Relaxed structures from a DFT study of these cases:
- an O vacancy with added H and F near the interface of amorphous HfO2 on amorphous InGaZn4O7
- an O vacancy near the interface of amorphous HfO2 on amorphous InGaZn4O7

They can include metastable forms and reference structures, such as a clean host or a free molecule. Learned potentials proposed many of the starting structures, and made any amorphous part.

A periodic cell (FGa11HHf40In11O156Zn44), relaxed in r2SCAN:
264
Lattice="11 0 0 0 11 0 0 0 26.5684" pbc="T T T"
O 4.369 8.598 0.141
O 10.937 7.105 0.555
O 2.933 6.462 0.667
In 1.48 2.501 0.839
O 6.759 8.953 0.921
O 9.708 9.484 0.88
Zn 7.336 7.098 1.12
Zn 0.147 10.773 1.058
O 6.175 5.536 1.319
Zn 5.91 1.771 1.42
O 1.281 4.459 1.474
Zn 2.85 8.35 1.467
O 1.85 9.947 1.491
O 5.164 10.962 1.527
In 7.981 10.494 1.59
O 10.869 1.561 2.02
Zn 4.429 6.012 1.964
Zn 3.32 0.041 2.148
Zn 10.174 7.925 2.181
O 7.811 1.427 2.314
O 2.64 1.848 2.46
Zn 5.53 9.131 2.521
O 5.428 3.216 2.581
O 8.917 4.115 2.657
Zn 6.941 4.353 2.687
Ga 9.31 2.35 2.765
O 8.432 7.248 2.78
O 4.234 7.786 2.878
Zn 1.491 5.166 3.212
O 3.471 5.395 3.594
O 0.134 6.505 3.645
O 7.05 9.944 3.58
Zn 0.999 1.831 3.704
In 3.757 3.195 3.726
O 10.269 9.168 3.908
O 4.002 10.577 4.002
In 9.068 5.699 4.103
Zn 5.799 0.224 4.39
O 1.74 3.507 4.428
Zn 8.218 8.682 4.442
O 9.973 1.873 4.505
O 7.118 4.876 4.61
Ga 3.617 7.02 4.61
O 2.204 8.358 4.556
Zn 10.157 10.938 4.706
Ga 0.424 7.955 4.761
O 5.055 2.053 5.029
O 1.286 0.292 5.075
Ga 2.754 10.027 5.162
Zn 6.399 3.354 5.461
O 8.304 7.195 5.658
O 5.062 7.37 5.704
O 10.075 4.951 5.843
Zn 1.072 4.679 5.89
Zn 9.586 3.058 6.095
Zn 6.554 6.145 6.071
O 8.91 10.396 6.093
O 2.403 6.096 6.184
O 6.015 10.827 6.39
Ga 1.219 1.344 6.625
O 0.131 7.95 6.575
O 7.792 2.417 6.723
Zn 4.713 1.311 6.771
Zn 5.341 8.951 6.802
Ga 7.696 0.497 6.922
O 0.488 2.986 6.907
O 5.394 4.496 6.857
O 3.29 9.483 6.884
In 9.504 6.571 7.296
Zn 10.204 9.572 7.348
O 2.89 1.125 7.377
Zn 3.76 5.335 7.39
Zn 2.045 7.698 7.524
O 0.152 0.28 7.695
O 7.673 5.536 7.952
In 6.622 3.675 8.413
O 6.32 8.353 8.394
O 5.27 2.033 8.508
Ga 2.707 10.47 8.477
O 7.726 0.275 8.735
Zn 0.691 3.895 8.685
O 10.748 5.59 8.688
O 3.562 6.91 8.693
O 9.416 8.396 8.738
O 2.647 4.168 8.841
O 1.522 9.09 8.89
Zn 3.359 2.389 9.189
Ga 0.281 0.938 9.421
Zn 5.798 0.538 9.604
In 6.795 6.516 9.571
Zn 4.618 8.335 9.64
O 4.236 10.269 9.613
O 2.088 0.828 9.806
O 10.702 2.613 9.771
In 7.748 9.37 9.822
O 5.428 4.939 10.018
In 3.379 5.578 10.334
In 10.945 8.953 10.282
Zn 8.327 1.374 10.399
O 7.417 3.14 10.405
Ga 10.324 5.939 10.414
O 10.122 10.912 10.358
O 8.489 6.126 10.851
O 6.299 8.068 10.914
O 4.099 2.164 11.041
O 6.97 0.028 11.096
O 0.579 7.119 11.063
Zn 5.617 3.394 11.358
In 3.38 0.069 11.527
O 3.809 7.37 11.505
O 9.043 8.884 11.507
Zn 8.499 4.283 11.611
Zn 10.809 2.659 11.723
O 10.517 4.585 11.67
O 1.591 9.966 11.935
Zn 2.131 8.133 12.032
O 2.569 4.746 12.062
O 9.139 1.628 12.27
Zn 9.503 10.657 12.252
Zn 2.784 2.746 12.395
Zn 8.337 7.392 12.506
Ga 5.234 8.033 12.551
O 4.781 9.829 12.59
Zn 0.812 5.551 12.872
Zn 6.456 10.811 12.942
O 1.047 1.94 12.97
O 5.211 4.02 13.19
O 6.578 7.034 13.397
O 3.727 0.988 13.471
O 8.274 4.112 13.55
O 1.535 7.287 13.639
Zn 1.073 10.903 13.701
O 6.554 1.635 13.758
Ga 8.284 2.264 13.822
Zn 3.541 5.012 13.784
Zn 6.548 5.115 13.922
O 9.579 6.634 13.881
O 10.24 9.966 13.889
H 0.838 4.641 14.189
Zn 10.795 8.102 14.266
O 7.184 9.597 14.309
O 3.017 3.199 14.424
O 4.543 8.185 14.615
Zn 4.106 10.293 14.57
Hf 4.848 2.235 14.71
O 2.22 9.786 14.916
Hf 1.177 2.734 14.988
O 9.207 1.409 15.143
Hf 9.168 5.312 15.361
Hf 2.592 7.742 15.362
Hf 8.78 10.301 15.408
F 10.394 3.627 15.489
O 3.107 5.787 15.489
Hf 6.522 7.883 15.527
O 1.001 0.91 15.573
O 7.247 5.919 15.61
O 4.806 0.682 16.022
O 5.055 3.777 16.082
O 0.653 7.8 16.08
O 8.48 8.315 16.146
O 8.027 3.755 16.208
O 10.339 9.94 16.601
O 7.592 0.392 16.672
O 1.812 3.361 16.821
Hf 1.368 10.297 16.874
O 5.361 6.556 17.022
O 5.851 9.097 17.006
O 9.764 5.99 17.124
O 2.918 8.769 17.149
Hf 8.734 2.109 17.173
Hf 3.364 4.665 17.184
Hf 6.553 4.703 17.403
Hf 10.177 7.987 17.473
Hf 5.842 0.06 17.706
O 1.936 0.74 18.08
O 10.179 3.497 18.16
Hf 4.453 7.913 18.191
O 10.114 0.996 18.269
O 7.241 2.793 18.346
O 2.97 6.252 18.395
Hf 0.861 2.321 18.535
O 4.864 4.26 18.544
O 0.486 9.29 18.594
O 7.645 5.806 18.754
O 8.821 8.642 18.941
O 4.682 9.874 18.975
O 7.388 0.191 19.131
O 5.055 1.488 19.231
O 2.274 3.811 19.238
Hf 9.524 5.124 19.224
O 0.205 6.749 19.27
Hf 9.285 10.618 19.576
O 5.606 7.424 19.844
Hf 4.147 3.222 20.124
Hf 1.78 5.662 20.136
Hf 7.163 1.98 20.34
Hf 7.642 7.701 20.3
O 8.581 3.661 20.443
Hf 1.062 8.806 20.406
O 0.584 1.996 20.52
O 2.365 10.333 20.592
Hf 4.331 10.964 20.578
O 2.677 7.555 20.708
O 8.949 1.138 20.845
O 10.894 4.663 20.786
O 8.928 6.406 20.971
O 10.824 10.338 21.032
O 5.857 3.401 21.137
O 3.303 1.667 21.204
O 3.53 4.976 21.233
O 8.308 9.514 21.303
O 6.107 0.531 21.487
Hf 9.966 2.756 21.589
Hf 4.669 7.346 21.688
Hf 1.546 0.743 21.864
O 4.683 9.421 21.895
O 10.928 7.952 22.055
O 6.682 7.967 22.174
O 1.365 5.891 22.349
Hf 10.163 5.895 22.515
O 7.825 2.511 22.7
O 5.729 5.864 22.658
Hf 6.565 10.021 22.727
O 1.672 3.178 22.924
Hf 9.873 9.845 22.857
O 10.796 1.132 22.963
Hf 6.512 4.046 22.997
O 1.548 9.71 23.001
O 10.261 3.926 23.241
Hf 2.889 4.609 23.168
O 3.558 7.285 23.383
Hf 1.528 7.685 23.447
O 8.244 5.461 23.474
O 4.588 3.455 23.64
O 8.261 10.856 23.577
O 2.363 0.951 23.789
O 8.833 8.226 23.774
Hf 7.081 7.063 24.108
O 5.699 0.577 24.261
Hf 0.484 2.453 24.507
O 10.945 6.711 24.485
O 6.044 8.879 24.517
Hf 7.734 1.482 24.665
O 10.736 9.681 24.765
Hf 4.044 1.852 24.866
Zn 9.097 4.126 24.937
O 2.435 5.656 24.865
O 7.146 3.55 24.999
Hf 1.808 10.411 25.009
O 9.512 2.075 25.146
O 5.575 6.097 25.268
O 2.117 8.395 25.275
Hf 3.885 7.142 25.482
O 2.361 2.913 25.551
Hf 9.833 8.086 25.651
O 3.631 0.006 25.791
O 10.949 4.098 25.757
O 8.169 6.995 25.918
O 0.801 0.873 26.056
Hf 5.535 10.165 26.081
O 7.258 0.381 26.337
Zn 5.875 4.382 26.286
O 5.057 2.593 26.401
Hf 1.071 5.629 26.412

A periodic cell (FGa11HHf40In11O156Zn44), relaxed in r2SCAN:
264
Lattice="11 0 0 0 11 0 0 0 26.5684" pbc="T T T"
O 4.382 8.602 0.141
O 10.953 7.115 0.559
O 2.945 6.47 0.656
In 1.488 2.517 0.833
O 6.763 8.958 0.927
O 9.713 9.492 0.886
Zn 0.149 10.786 1.046
Zn 7.334 7.101 1.113
O 6.17 5.542 1.321
Zn 5.905 1.777 1.429
O 1.301 4.474 1.47
Zn 2.853 8.357 1.454
O 1.85 9.953 1.482
O 5.165 10.966 1.534
In 7.982 10.5 1.594
O 10.865 1.576 2.012
Zn 4.422 6.015 1.968
Zn 3.318 0.046 2.145
Zn 10.169 7.929 2.18
O 7.804 1.433 2.313
O 2.633 1.853 2.46
Zn 5.526 9.133 2.516
O 5.414 3.22 2.592
O 8.902 4.121 2.658
Zn 6.927 4.355 2.691
Ga 9.304 2.356 2.759
O 8.425 7.252 2.778
O 4.227 7.792 2.88
Zn 1.477 5.17 3.214
O 3.458 5.402 3.6
O 7.038 9.951 3.586
Zn 0.989 1.831 3.699
In 3.741 3.201 3.733
O 0.118 6.504 3.65
O 10.254 9.168 3.914
O 3.981 10.579 4.007
In 9.048 5.702 4.101
Zn 5.777 0.22 4.397
O 1.721 3.511 4.43
Zn 8.204 8.682 4.438
O 9.956 1.874 4.503
O 7.098 4.875 4.618
Ga 3.604 7.028 4.608
O 2.187 8.356 4.562
Zn 10.137 10.94 4.707
Ga 0.406 7.953 4.766
O 5.032 2.052 5.037
O 1.266 0.294 5.073
Ga 2.733 10.029 5.165
Zn 6.376 3.352 5.465
O 8.272 7.197 5.656
O 5.037 7.37 5.718
O 10.046 4.948 5.841
Zn 1.044 4.679 5.894
Zn 9.557 3.055 6.091
Zn 6.524 6.14 6.077
O 8.889 10.398 6.095
O 2.374 6.092 6.202
O 5.986 10.827 6.402
Ga 1.192 1.341 6.625
O 0.102 7.948 6.578
O 7.765 2.414 6.729
Zn 4.682 1.316 6.778
Zn 5.312 8.952 6.816
Ga 7.672 0.496 6.922
O 0.459 2.982 6.909
O 5.354 4.486 6.866
O 3.261 9.483 6.89
In 9.464 6.57 7.287
O 2.861 1.125 7.382
Zn 3.726 5.334 7.412
Zn 10.173 9.565 7.351
Zn 2.021 7.69 7.53
O 0.135 0.267 7.696
O 7.627 5.539 7.96
In 6.578 3.672 8.424
O 6.286 8.355 8.41
O 5.228 2.027 8.528
Ga 2.671 10.468 8.48
O 7.702 0.262 8.736
Zn 0.654 3.883 8.691
O 10.707 5.578 8.666
O 3.531 6.902 8.721
O 9.389 8.382 8.744
O 2.604 4.172 8.871
O 1.501 9.076 8.902
Zn 3.319 2.389 9.206
Ga 0.246 0.928 9.423
Zn 5.771 0.507 9.577
In 6.736 6.513 9.581
O 4.198 10.267 9.622
Zn 4.578 8.333 9.666
O 2.054 0.825 9.807
O 10.66 2.601 9.77
In 7.72 9.354 9.839
O 5.375 4.935 10.042
In 10.921 8.942 10.283
Zn 8.271 1.358 10.394
O 7.362 3.132 10.409
In 3.33 5.573 10.37
Ga 10.252 5.937 10.373
O 10.101 10.889 10.358
O 8.439 6.123 10.846
O 6.251 8.065 10.933
O 0.544 7.094 11.049
O 6.917 0.007 11.088
O 4.014 2.204 11.078
Zn 5.563 3.39 11.382
In 3.361 0.089 11.531
O 3.772 7.363 11.535
O 9.022 8.867 11.514
Zn 8.457 4.278 11.592
O 10.484 4.586 11.641
Zn 10.742 2.65 11.723
O 1.566 9.988 11.943
O 2.48 4.763 12.12
Zn 2.132 8.186 12.069
O 9.08 1.589 12.234
Zn 9.502 10.636 12.264
Zn 2.683 2.74 12.449
Zn 8.322 7.383 12.535
Ga 5.203 8.028 12.589
O 4.747 9.838 12.612
Zn 0.764 5.713 12.684
Zn 6.444 10.79 12.948
O 0.937 1.96 13.025
O 5.173 4.034 13.221
O 6.561 7.015 13.407
O 3.632 0.998 13.481
O 8.275 4.063 13.521
O 1.524 7.273 13.643
O 6.479 1.633 13.739
Zn 1.065 10.912 13.728
Ga 8.221 2.217 13.788
Zn 3.509 5.002 13.82
O 9.561 6.621 13.877
O 10.253 9.943 13.898
Zn 6.561 5.087 13.963
Zn 10.767 8.072 14.303
O 7.214 9.588 14.295
F 0.27 4.64 14.37
O 2.882 3.216 14.454
O 4.54 8.167 14.602
Zn 4.096 10.298 14.582
Hf 4.764 2.252 14.7
O 2.214 9.784 14.925
O 9.25 1.391 15.048
Hf 1.012 2.708 15.062
Hf 9.292 5.159 15.311
Hf 2.602 7.741 15.368
Hf 8.801 10.284 15.417
O 3.069 5.78 15.52
Hf 6.571 7.841 15.519
O 0.977 0.887 15.631
O 7.337 5.897 15.593
H 10.311 3.348 15.915
O 4.808 0.687 16
O 8.021 3.716 16.124
O 5.023 3.779 16.072
O 0.669 7.802 16.09
O 8.49 8.312 16.159
O 7.643 0.441 16.646
O 10.343 9.912 16.637
O 1.772 3.353 16.842
Hf 1.374 10.268 16.905
O 5.416 6.575 16.983
O 5.885 9.111 16.977
Hf 8.841 2.147 17.107
O 9.803 5.928 17.055
O 2.95 8.757 17.141
Hf 3.35 4.648 17.203
Hf 6.595 4.711 17.366
Hf 10.189 7.93 17.475
Hf 5.883 0.069 17.672
O 1.964 0.711 18.108
Hf 4.505 7.928 18.166
O 10.164 0.982 18.252
O 7.329 2.817 18.311
O 10.192 3.483 18.262
O 3.007 6.259 18.405
O 4.902 4.278 18.525
Hf 0.886 2.302 18.551
O 0.539 9.222 18.606
O 7.673 5.814 18.717
O 8.857 8.638 18.944
O 4.706 9.894 18.948
O 7.404 0.177 19.11
O 5.104 1.514 19.207
O 2.305 3.825 19.227
Hf 9.535 5.124 19.237
O 0.181 6.665 19.212
Hf 9.299 10.625 19.559
O 5.63 7.44 19.836
Hf 4.185 3.249 20.114
Hf 1.788 5.672 20.13
Hf 7.186 2.002 20.287
Hf 7.666 7.725 20.306
Hf 1.106 8.859 20.441
O 0.602 2.019 20.537
O 8.564 3.695 20.491
O 2.398 10.37 20.612
Hf 4.369 10.991 20.554
O 2.678 7.556 20.727
O 8.963 1.164 20.809
O 10.895 4.673 20.822
O 8.933 6.419 20.98
O 10.836 10.366 21.027
O 5.887 3.404 21.134
O 3.338 1.694 21.18
O 3.546 4.977 21.235
O 8.329 9.531 21.299
O 6.138 0.55 21.468
Hf 9.965 2.77 21.599
Hf 4.692 7.357 21.683
Hf 1.577 0.789 21.873
O 4.709 9.438 21.869
O 10.953 7.949 22.043
O 6.7 7.987 22.176
O 1.388 5.884 22.354
Hf 10.176 5.901 22.518
O 5.759 5.873 22.647
O 7.863 2.515 22.729
Hf 6.581 10.045 22.719
O 1.688 3.15 22.91
Hf 9.903 9.856 22.86
O 10.814 1.137 22.975
Hf 6.544 4.051 22.991
O 1.535 9.71 22.991
Hf 2.899 4.592 23.162
O 10.282 3.929 23.263
O 3.59 7.314 23.381
Hf 1.554 7.679 23.439
O 8.264 5.466 23.482
O 4.612 3.462 23.637
O 8.284 10.861 23.577
O 2.412 0.938 23.781
O 8.864 8.226 23.768
Hf 7.1 7.076 24.101
O 5.718 0.587 24.254
Hf 0.486 2.465 24.514
O 10.971 6.719 24.491
O 6.062 8.892 24.516
Hf 7.756 1.487 24.669
O 2.457 5.666 24.849
O 10.748 9.7 24.779
Hf 4.066 1.858 24.865
O 7.16 3.557 25.006
Zn 9.108 4.135 24.95
Hf 1.824 10.415 25.004
O 9.528 2.08 25.172
O 5.597 6.107 25.262
O 2.135 8.403 25.268
O 2.373 2.925 25.535
Hf 3.907 7.15 25.474
Hf 9.851 8.096 25.651
O 3.648 0.014 25.796
O 10.964 4.107 25.77
O 8.182 7.012 25.919
O 0.824 0.884 26.053
Hf 5.548 10.17 26.08
O 7.267 0.38 26.338
Zn 5.886 4.389 26.281
O 5.067 2.601 26.407
Hf 1.089 5.646 26.403

A periodic cell (FGa11HHf40In11O156Zn44, charge +2), relaxed in r2SCAN:
264
Lattice="11 0 0 0 11 0 0 0 26.5684" pbc="T T T"
O 4.374 8.597 0.21
O 10.963 7.106 0.544
O 2.971 6.457 0.642
O 9.719 9.477 0.827
In 1.443 2.494 0.857
O 6.761 8.937 0.929
Zn 0.176 10.753 1.025
Zn 7.333 7.078 1.089
O 6.168 5.523 1.298
Zn 5.893 1.775 1.443
O 1.295 4.464 1.485
Zn 2.833 8.325 1.481
O 5.152 10.961 1.539
O 1.836 9.92 1.558
In 7.983 10.485 1.555
O 10.841 1.54 2.012
Zn 4.419 5.983 1.973
Zn 3.307 0.023 2.183
O 7.799 1.42 2.247
Zn 10.164 7.909 2.165
O 2.604 1.824 2.479
Zn 5.519 9.101 2.508
O 5.38 3.212 2.598
O 8.879 4.105 2.667
Zn 6.904 4.343 2.678
Ga 9.282 2.341 2.751
O 8.418 7.231 2.767
O 4.224 7.762 2.915
Zn 1.462 5.154 3.233
O 3.443 5.376 3.609
O 7.022 9.943 3.583
Zn 0.96 1.786 3.711
In 3.706 3.171 3.744
O 0.089 6.482 3.676
O 10.209 9.151 3.921
O 3.945 10.553 4.047
In 9.024 5.683 4.11
Zn 5.746 0.16 4.433
O 1.68 3.471 4.446
Zn 8.164 8.629 4.388
O 9.905 1.859 4.503
O 7.07 4.857 4.618
Ga 3.573 7.012 4.616
O 2.152 8.343 4.602
Zn 10.062 10.922 4.703
Ga 0.365 7.943 4.781
O 5.005 1.999 5.045
O 1.205 0.273 5.114
Ga 2.685 10.019 5.198
Zn 6.329 3.324 5.421
O 8.239 7.192 5.668
O 4.98 7.343 5.795
Zn 0.969 4.642 5.873
O 9.981 4.935 5.886
Zn 9.484 3.031 6.09
O 2.289 6.059 6.145
Zn 6.493 6.114 6.074
O 8.854 10.437 6.144
O 5.926 10.773 6.461
Ga 1.117 1.334 6.649
O 0.051 7.959 6.607
Zn 4.62 1.299 6.795
O 7.696 2.392 6.762
O 5.293 4.434 6.83
Zn 5.247 8.928 6.872
O 3.186 9.493 6.949
Ga 7.603 0.476 6.98
O 0.368 2.965 6.951
Zn 3.664 5.298 7.301
In 9.414 6.552 7.324
O 2.79 1.146 7.411
Zn 10.105 9.58 7.371
Zn 1.913 7.679 7.493
O 0.11 0.268 7.791
O 7.529 5.564 7.95
In 6.519 3.638 8.374
Ga 2.548 10.524 8.515
O 5.148 2.003 8.557
O 3.406 6.842 8.59
Zn 0.62 3.95 8.668
O 6.095 8.352 8.689
O 7.594 0.207 8.794
O 10.682 5.633 8.769
O 9.32 8.392 8.769
O 2.566 4.147 8.855
O 1.501 9.049 8.992
Zn 3.24 2.359 9.223
Ga 0.155 1.066 9.478
Zn 4.233 8.368 9.485
Zn 5.702 0.468 9.598
In 6.707 6.493 9.646
O 4.081 10.307 9.69
O 1.946 0.839 9.859
O 10.649 2.77 9.896
In 7.685 9.336 9.919
O 5.345 4.928 10.072
O 7.24 2.977 10.342
In 3.296 5.571 10.275
In 10.88 9.013 10.281
O 10.007 0.018 10.404
Zn 8.191 1.251 10.527
Ga 10.225 6.006 10.482
O 8.43 5.923 10.785
O 3.888 2.18 11.122
O 0.536 7.143 11.118
O 6.81 10.917 11.178
Zn 5.468 3.293 11.319
O 3.695 7.516 11.258
O 6.628 7.828 11.338
Zn 8.086 4.201 11.543
O 9.113 8.922 11.499
In 3.271 0.117 11.612
Zn 10.582 2.715 11.816
O 10.507 4.78 12.043
O 2.62 4.888 12.145
Zn 2.118 8.283 12.093
O 1.455 10.072 12.105
Zn 9.506 10.668 12.345
O 9.046 1.593 12.402
Ga 5.119 7.975 12.4
Zn 2.695 2.879 12.542
H 9.902 5.178 12.735
Zn 8.169 7.72 12.696
Zn 1.046 5.847 12.751
O 4.625 9.713 12.755
O 0.927 2.197 13.01
Zn 6.367 10.692 13.071
O 5.161 3.818 13.176
O 8.12 4.075 13.433
O 3.61 0.945 13.566
O 9.409 6.644 13.743
O 5.398 6.695 13.695
O 1.555 7.413 13.722
Zn 3.773 5.183 13.796
O 6.582 1.521 13.879
Zn 0.908 10.783 13.911
Ga 8.296 2.291 14.002
Zn 6.495 4.993 13.958
O 10.013 9.926 14.037
O 7.233 9.057 14.055
Zn 10.691 8.053 14.275
O 2.857 3.28 14.562
Hf 4.761 2.262 14.664
Zn 3.847 10.348 14.762
F 10.871 4.706 14.87
Hf 0.803 2.749 14.997
O 9.702 2.27 15.247
O 1.952 9.699 15.197
O 4.276 8.523 15.351
O 3.103 5.844 15.477
O 0.995 0.92 15.565
O 7.043 5.914 15.583
Hf 6.096 7.775 15.576
Hf 8.547 9.796 15.625
Hf 9.143 5.762 15.67
Hf 2.34 7.711 15.705
O 4.848 0.739 16.045
O 5.082 3.808 16.017
O 0.377 7.342 16.058
O 8.706 7.77 16.11
O 7.823 0.648 16.213
O 8.219 4.014 16.404
O 10.269 9.716 16.618
O 6.691 9.396 16.657
O 1.53 3.435 16.799
Hf 3.249 4.522 17
Hf 1.184 10.503 17.075
O 5.286 6.791 17.22
Hf 8.843 2.175 17.271
Hf 6.483 4.824 17.42
Hf 6.08 0.132 17.499
O 2.47 8.768 17.529
O 9.8 5.905 17.61
Hf 10.31 7.881 17.735
O 10.445 0.918 18.013
O 2.171 0.872 18.079
O 2.798 6.146 18.163
O 10.139 3.35 18.415
O 4.784 4.272 18.424
Hf 0.956 2.357 18.533
Hf 4.074 7.82 18.495
O 7.508 3.268 18.596
O 4.867 9.856 18.617
O 7.779 0.638 18.715
O 7.436 5.976 18.812
O 8.702 8.738 18.756
O 0.238 9.543 18.818
O 5.264 1.526 19.115
O 2.326 3.803 19.18
Hf 9.066 4.852 19.331
O 0.516 7.119 19.408
Hf 9.489 10.607 19.534
O 5.605 7.559 19.855
Hf 4.202 3.224 20.051
Hf 1.803 5.634 20.067
Hf 7.652 7.78 20.204
Hf 4.428 10.947 20.299
Hf 7.238 2.013 20.412
O 2.972 7.573 20.378
O 2.486 10.31 20.408
O 0.807 1.995 20.52
Hf 1.149 8.794 20.464
O 10.889 4.711 20.644
O 9.124 1.251 20.727
O 8.982 6.461 20.823
O 8.498 3.739 20.966
O 3.462 1.59 21.111
O 5.872 3.453 21.068
O 3.556 4.981 21.117
O 8.551 9.515 21.113
O 10.978 10.411 21.119
O 6.264 0.356 21.201
Hf 10.235 2.746 21.557
Hf 4.754 7.469 21.704
Hf 1.708 0.65 21.823
O 4.642 9.53 21.831
O 10.942 8.008 22.096
O 6.745 8.126 22.149
O 1.418 6.013 22.213
Hf 10.191 5.912 22.398
O 5.781 5.935 22.61
O 7.486 2.253 22.719
Hf 9.827 9.828 22.802
Hf 6.399 10.148 22.812
O 10.946 1.246 22.894
Hf 6.659 4.086 22.904
O 1.804 9.673 22.915
O 1.824 3.356 23.001
Hf 3.07 4.779 23.113
O 10.343 3.963 23.19
O 3.528 7.236 23.305
O 8.294 5.521 23.364
Hf 1.496 7.695 23.519
O 8.227 10.826 23.526
O 4.689 3.542 23.637
O 2.41 1.015 23.753
O 8.835 8.25 23.774
Hf 7.107 7.093 24.061
O 5.656 0.523 24.194
Hf 0.608 2.493 24.472
O 10.937 6.676 24.482
O 5.884 8.814 24.515
O 10.867 9.588 24.632
Hf 7.752 1.502 24.655
Hf 4.078 1.942 24.847
O 2.447 5.719 24.841
O 7.289 3.628 24.929
Zn 9.207 4.135 24.91
O 9.569 2.057 25.003
Hf 1.885 10.441 24.957
O 5.602 6.102 25.228
O 2.206 8.441 25.282
Hf 3.941 7.188 25.465
O 2.444 2.9 25.636
Hf 9.851 8.082 25.631
O 3.654 0.058 25.786
O 0.014 4.065 25.762
O 8.18 7.001 25.887
O 0.832 0.855 26.016
Hf 5.509 10.159 26.11
Zn 5.969 4.407 26.215
O 7.262 0.31 26.268
O 5.248 2.567 26.32
Hf 1.116 5.631 26.417
